Relaxed surfaces of CdIn2S4 (Fd-3m)

Miller indices refer to the conventional cell with roughly a = 10.8 Å. A slab's termination, or an adsorbate's site, needn't be the most stable one. Unless it was free, the lattice is the bulk crystal's, which may come from another functional.

A (311) slab (8 Cd, 16 In and 32 S atoms), relaxed in r2SCAN+rVV10 with the first 22 atoms held:
56
Lattice="7.6884 0 0 -3.8442 12.7498 0 0 0 27.4934" pbc="T T F"
In 0 3.477 11.38
In 3.844 3.477 11.38
In 1.922 9.852 11.38
Cd -1.922 7.534 11.79
S 1.922 5.129 12.046
S 5.766 5.043 12.23
S 0.144 11.547 12.291
S 3.701 11.547 12.291
In 5.766 0.58 13.019
S -0.144 2.361 13.747
S 3.988 2.361 13.747
S 1.922 8.866 13.808
S -1.922 8.78 13.992
Cd 1.922 6.375 14.248
In 5.766 4.057 14.658
In 0 10.432 14.658
In 3.844 10.432 14.658
Cd 1.922 1.739 15.068
S 1.922 12.084 15.325
S -1.922 11.997 15.508
S -0.144 5.752 15.57
S 3.988 5.752 15.57
S 3.411 1.363 6.868
S -1.83 7.842 7.004
S 1.987 7.736 7.416
Cd 5.939 5.705 8.138
In 3.965 9.128 8.231
In 2.231 2.816 8.305
In -0.026 9.2 8.251
S -1.953 10.914 8.532
Cd 4.776 0.468 8.698
S 0.293 4.443 8.854
S 1.85 10.89 8.899
S 3.827 4.686 9.017
In 1.963 6.386 9.675
S 0.152 8.061 10.507
S 3.698 8.139 10.54
S 1.92 1.819 10.582
S 5.73 1.819 10.642
Cd -1.943 11.9 10.859
In -1.83 7.464 16.436
S 4.044 9.255 17.014
S 5.684 3.024 17.134
S -0.142 9.37 17.087
S 1.887 3.024 17.204
Cd 5.483 0.526 17.69
Cd 1.927 8.136 17.782
In 3.824 4.73 17.857
In -2.037 11.179 17.888
In -0.058 4.554 18.369
S 5.747 6.237 18.703
S 3.695 12.349 18.922
S 1.993 6.05 18.998
S -0.437 12.679 19.12
In 1.42 1.517 19.217
S 0.245 3.201 20.434

A (310) slab (12 Cd, 24 In and 48 S atoms), relaxed in r2SCAN+rVV10 with the first 32 atoms held:
84
Lattice="10.8731 0 0 0 17.1919 0 0 0 24.0281" pbc="T T F"
S 0.101 2.643 9.961
S 5.335 11.239 9.961
S 8.256 5.286 10.628
S 8.053 13.882 10.628
In 0 5.158 10.693
In 5.437 13.754 10.693
S 2.617 5.029 10.757
S 2.82 13.625 10.757
S 10.772 7.672 11.424
S 5.538 16.268 11.424
Cd 6.796 3.438 11.552
In 8.155 7.736 11.552
Cd 9.514 12.034 11.552
In 8.155 16.332 11.552
S 5.538 7.801 11.681
S 10.772 16.396 11.681
S 2.617 1.848 12.348
S 2.82 10.444 12.348
In 0 1.719 12.412
In 5.437 10.315 12.412
S 8.256 1.591 12.476
S 8.053 10.187 12.476
S 0.101 4.234 13.143
S 5.335 12.83 13.143
Cd 4.077 0 13.271
In 2.718 4.298 13.271
Cd 1.359 8.596 13.271
In 2.718 12.894 13.271
S 5.335 4.362 13.4
S 0.101 12.958 13.4
S 8.053 7.005 14.067
S 8.256 15.601 14.067
S 7.785 3.75 6.967
S 8.525 12.346 6.967
S 3.04 3.572 7.229
S 2.397 12.168 7.229
In 5.353 3.989 7.676
In 0.084 12.585 7.676
S 5.692 6.434 7.903
S 10.618 15.03 7.903
In 8.153 6.004 8.192
S 10.68 6.067 8.171
In 8.157 14.6 8.192
S 5.63 14.663 8.171
Cd 8.892 2.269 8.59
Cd 7.417 10.865 8.59
S 2.885 0.169 8.684
S 2.551 8.765 8.684
S 7.921 0.004 9.011
S 8.389 8.6 9.011
In 0.121 8.456 9.053
In 5.316 17.052 9.053
In 2.742 2.602 9.507
In 2.695 11.198 9.507
Cd 3.971 6.974 9.736
Cd 1.465 15.57 9.736
S 5.382 2.478 9.752
S 0.054 11.074 9.752
S 2.819 6.76 14.211
In 5.451 6.828 14.207
S 2.618 15.356 14.211
In 10.859 15.424 14.207
In 8.025 0.995 14.889
In 8.285 9.591 14.889
Cd 9.423 5.147 15.023
Cd 6.887 13.743 15.023
S 10.593 0.795 15.051
S 5.716 9.391 15.051
S 5.581 0.835 15.336
S 10.729 9.431 15.336
S 2.9 3.149 15.672
In 5.575 3.365 15.686
S 2.536 11.745 15.672
In 10.735 11.961 15.686
S 8.08 3.252 16.144
S 8.23 11.848 16.144
Cd 0.393 2.887 16.171
Cd 5.043 11.483 16.171
In 2.656 5.527 16.409
In 2.781 14.123 16.409
S 5.133 5.75 16.713
S 0.304 14.346 16.713
S 0.279 5.23 17.065
S 5.158 13.826 17.065

A (531) slab (12 Cd, 24 In and 48 S atoms), relaxed in r2SCAN+rVV10 with the first 33 atoms held:
84
Lattice="13.3168 0 0 -2.2195 13.1305 0 0 0 25.5789" pbc="T T F"
S 11.097 7.587 10.763
S 5.632 0.784 10.9
S 4.605 7.531 10.866
S 12.29 1.036 11.037
Cd 4.439 3.001 11.147
In 2.219 11.63 11.377
Cd 2.219 7.128 11.606
S 7.685 9.093 11.716
S 2.054 2.598 11.888
S 1.027 9.345 11.853
S 8.878 2.542 11.991
In 1.11 0.188 12.296
In 7.768 0.188 12.296
In 6.658 6.753 12.296
S 4.439 10.964 12.601
S 12.29 4.16 12.738
S 11.263 10.908 12.704
S 5.632 4.412 12.875
Cd 11.097 6.378 12.985
In 11.097 1.876 13.215
Cd 8.878 10.504 13.444
S 1.027 12.47 13.554
S 8.712 5.975 13.726
S 7.685 12.722 13.691
S 2.219 5.918 13.828
In 1.11 3.564 14.134
In 7.768 3.564 14.134
In 0 10.129 14.134
S 0 1.21 14.439
S 6.824 1.153 14.542
S 5.632 7.537 14.576
S -1.027 7.789 14.713
Cd 4.439 9.754 14.823
S 4.881 0.42 6.919
S 3.569 6.714 7.137
S 8.51 2.227 7.853
S 1.3 2.628 8.045
In 2.769 4.589 8.145
S -0.166 8.647 8.089
S 6.681 8.795 8.206
Cd 2.966 0.777 8.297
Cd 2.333 8.577 8.301
In 6.548 1.086 8.477
S 11.491 4.256 8.785
In 5.604 6.545 8.754
S 5.03 4.002 8.895
S 10.142 10.406 8.887
In -0.869 6.484 9.001
S 3.301 10.651 9.187
In 8.782 8.394 9.596
Cd 9.084 3.736 9.665
Cd 8.858 12.234 9.911
S 1.267 5.569 9.975
S 7.86 5.989 10.009
S 6.424 12.354 10.025
S -0.01 12.299 10.139
In 0.024 3.273 10.28
In -1.067 9.901 10.287
In 5.486 9.989 10.255
In 4.44 5.169 15.134
S 3.284 2.799 15.408
S 9.875 2.753 15.446
S 2.06 9.291 15.49
Cd 4.411 0.408 15.584
S 8.908 9.156 15.66
In 8.829 0.39 15.869
In 7.766 6.726 15.911
In 1.213 6.918 16.099
S 6.658 4.534 16.345
S 0.009 4.634 16.319
S -1.327 10.999 16.404
Cd 10.873 4.706 16.589
S 5.461 11.284 16.69
Cd 0.077 0.413 16.876
In 11.273 8.512 16.857
In 7.807 10.858 16.906
S 3.174 5.804 17.375
In 2.058 3.54 17.503
In 0.939 10.497 17.466
S 8.579 13.029 17.525
S 9.723 6.612 17.631
S 2.196 12.479 17.815
S 0.085 8.226 18.215
S 1.105 1.725 18.694

A (311) slab (16 Cd, 32 In and 64 S atoms), relaxed in r2SCAN+rVV10:
112
Lattice="13.3168 0 0 4.4389 14.7222 0 0 0 27.4934" pbc="T T F"
S 7.697 1.837 7.417
S 10.988 12.604 7.412
S 9.207 5.369 7.753
S 10.241 8.822 7.752
S 1.627 1.547 7.86
S 3.771 8.878 7.871
S 4.621 12.755 8.105
S 2.385 5.216 8.19
In 8.27 7.532 8.152
In 11.414 14.623 8.571
In 11.15 6.661 8.879
Cd 15.02 9.613 9.027
In 5.346 10.531 9.044
Cd 12.862 2.045 9.051
In 3.363 2.956 9.094
Cd 7.899 3.522 9.115
In 4.241 6.671 9.082
Cd 10.11 11.107 9.074
In 6.661 14.092 9.071
S 4.484 0.64 9.516
S 10.959 0.634 9.539
S 14.364 11.882 9.512
S 6.489 8.088 9.633
S 5.453 4.438 9.721
S 12.274 4.456 9.67
S 13.324 7.842 9.655
S 7.588 11.702 9.683
In 16.482 13.153 10.209
In 14.468 5.606 10.435
S 12.231 14.398 11.074
S 10.162 6.961 11.235
S 4.404 10.913 11.329
S 5.466 14.268 11.308
S 2.317 3.428 11.378
S 8.948 3.38 11.421
S 3.293 6.865 11.4
S 11.117 10.645 11.365
Cd 7.802 7.687 11.847
In 13.25 12.068 11.807
Cd 5.469 0.356 11.854
In 9.962 1.035 11.859
In 12.229 8.381 12.034
In 11.129 4.635 12.073
In 4.494 4.63 12.207
In 6.609 12.091 12.166
Cd 3.31 9.07 12.649
S 15.341 13.445 12.586
S 13.219 6.049 12.705
Cd 1.182 1.611 12.767
S 12.076 2.365 12.892
S 14.227 9.789 12.858
S 7.731 9.875 13.042
S 6.601 5.89 13.096
S 8.727 13.273 13.131
S 5.551 2.48 13.188
In 9.966 11.079 13.701
In 7.79 3.643 13.792
S 12.205 12.242 14.305
S 9.029 1.449 14.362
S 11.155 8.832 14.397
S 10.025 4.848 14.451
S 3.528 4.933 14.636
S 5.68 12.357 14.601
Cd 16.573 13.112 14.727
Cd 14.446 5.652 14.844
S 4.537 8.673 14.789
S 2.415 1.277 14.908
In 11.147 2.631 15.327
In 13.261 10.092 15.287
In 6.627 10.088 15.42
In 5.526 6.341 15.459
Cd 9.953 7.036 15.647
In 7.794 13.687 15.635
Cd 12.287 14.367 15.639
In 4.506 2.654 15.686
S 6.639 4.077 16.129
S 14.463 7.858 16.093
S 8.807 11.342 16.072
S 15.438 11.294 16.116
S 12.289 0.454 16.186
S 13.352 3.809 16.164
S 7.594 7.761 16.259
S 5.525 0.324 16.419
In 3.288 9.116 17.059
In 1.273 1.569 17.284
S 10.167 3.02 17.811
S 4.432 6.881 17.838
S 5.482 10.266 17.823
S 12.303 10.284 17.773
S 11.267 6.634 17.861
S 3.392 2.84 17.981
S 6.797 14.088 17.954
S 13.272 14.083 17.978
In 11.095 0.63 18.422
Cd 7.646 3.615 18.419
In 12.41 4.191 18.45
In 13.514 8.051 18.412
Cd 9.857 11.2 18.378
In 14.393 11.767 18.399
Cd 4.894 12.677 18.443
Cd 2.735 5.11 18.467
In 6.606 8.061 18.614
In 6.342 0.099 18.922
In 9.485 7.19 19.341
S 15.371 9.507 19.303
S 13.135 1.967 19.388
S 13.985 5.844 19.622
S 16.129 13.175 19.633
S 7.514 5.9 19.741
S 8.548 9.353 19.741
S 6.768 2.118 20.081
S 10.059 12.885 20.076

A (531) slab (12 Cd, 24 In and 48 S atoms), relaxed in r2SCAN+rVV10 with the first 35 atoms held:
84
Lattice="13.3168 0 0 -2.2195 13.1305 0 0 0 25.9869" pbc="T T F"
In 6.658 0 10.866
In -1.11 6.565 10.866
In 5.549 6.565 10.866
S 4.439 4.211 11.171
S 11.263 4.155 11.274
S 10.07 10.538 11.308
S 3.412 10.79 11.445
Cd 8.878 12.755 11.555
In 8.878 8.253 11.785
Cd 8.878 3.752 12.014
S 1.027 5.717 12.124
S 7.685 5.969 12.261
S 6.493 12.352 12.296
S 0 12.296 12.399
In 0 3.376 12.704
In -1.11 9.942 12.704
In 5.549 9.942 12.704
S 11.097 7.587 13.009
S 5.632 0.784 13.146
S 4.605 7.531 13.112
S 12.29 1.036 13.283
Cd 4.439 3.001 13.393
In 2.219 11.63 13.623
Cd 2.219 7.128 13.852
S 7.685 9.093 13.962
S 2.054 2.598 14.134
S 1.027 9.345 14.099
S 8.878 2.542 14.236
In 1.11 0.188 14.542
In 7.768 0.188 14.542
In 6.658 6.753 14.542
S 4.439 10.964 14.847
S 11.263 10.908 14.95
S 12.29 4.16 14.984
S 5.632 4.412 15.121
In 10.538 12.883 6.751
S 9.479 10.34 7.388
S 10.211 3.418 7.53
S -0.647 12.01 8.247
In 9.375 1.298 8.535
S 6.496 5.326 8.539
S 5.767 12.418 8.487
S 0.02 5.501 8.641
Cd 8.979 5.297 8.701
Cd 7.482 10.638 8.767
In 12.259 3.26 9.129
In 11.237 10.216 9.089
S 4.833 0.876 9.229
S 11.634 0.714 9.32
S 3.518 7.025 9.304
In 5.768 3.144 9.385
S 10.075 7.333 9.615
In 2.129 5.021 9.992
Cd 2.421 0.348 10.09
S 1.192 2.625 10.345
Cd 2.296 8.893 10.278
S 7.899 2.238 10.371
S -0.185 8.958 10.411
S 6.683 8.951 10.523
Cd 11.222 6.457 15.298
In 11.144 1.846 15.611
S 8.789 5.801 15.727
Cd 8.911 10.343 15.793
S 0.999 12.515 15.787
S 7.755 12.603 15.801
S 2.104 6.019 16.165
In 1.23 3.606 16.296
In 0.016 10.036 16.371
In 7.783 3.502 16.519
S 6.622 1.187 16.704
S 0.075 1.302 16.718
S 5.558 7.736 16.741
Cd 4.127 1.372 16.939
In 4.409 5.353 17.106
S 11.439 8.027 17.332
Cd 3.898 10.423 17.395
In 7.733 6.932 17.692
S 9.77 2.412 17.796
S 9.543 8.807 17.804
In 8.67 0.147 17.901
S 3.128 3.297 18.026
S 1.659 9.572 18.046
S 6.681 4.839 18.531
S 5.709 11.265 18.906

A (110) slab (6 Cd, 12 In and 24 S atoms), relaxed in r2SCAN+rVV10 with the first 14 atoms held:
42
Lattice="7.6884 0 0 0 10.8731 0 0 0 24.1341" pbc="T T F"
In 0 0 11.034
In 3.844 0 11.034
S 3.988 2.617 11.034
S 7.545 2.617 11.034
Cd 1.922 4.077 11.034
Cd 5.766 6.796 11.034
S 0.144 8.256 11.034
S 3.701 8.256 11.034
S 5.766 0.101 12.813
S 1.922 10.772 12.813
In 5.766 2.718 12.956
In 1.922 8.155 12.956
S 5.766 5.335 13.1
S 1.922 5.538 13.1
S 4.032 3.044 7.008
S 7.501 3.044 7.008
S 0.188 7.829 7.008
S 3.657 7.829 7.008
In 0 5.437 7.542
In 3.844 5.437 7.542
Cd 1.922 2.094 7.891
Cd 5.766 8.779 7.891
In 5.766 2.65 9.061
S 5.766 5.281 9.106
S 1.922 5.592 9.106
In 1.922 8.224 9.061
S 5.766 0.046 9.167
S 1.922 10.827 9.167
S 0.025 2.771 14.714
S 3.819 2.771 14.714
S 3.87 8.102 14.714
S 7.663 8.102 14.714
In 0 5.437 14.997
In 3.844 5.437 14.997
Cd 1.922 0.999 15.226
Cd 5.766 9.874 15.226
In 5.766 2.576 16.37
In 1.922 8.298 16.37
S 5.766 5.071 16.713
S 1.922 5.802 16.713
S 5.766 0.373 17.254
S 1.922 10.5 17.254
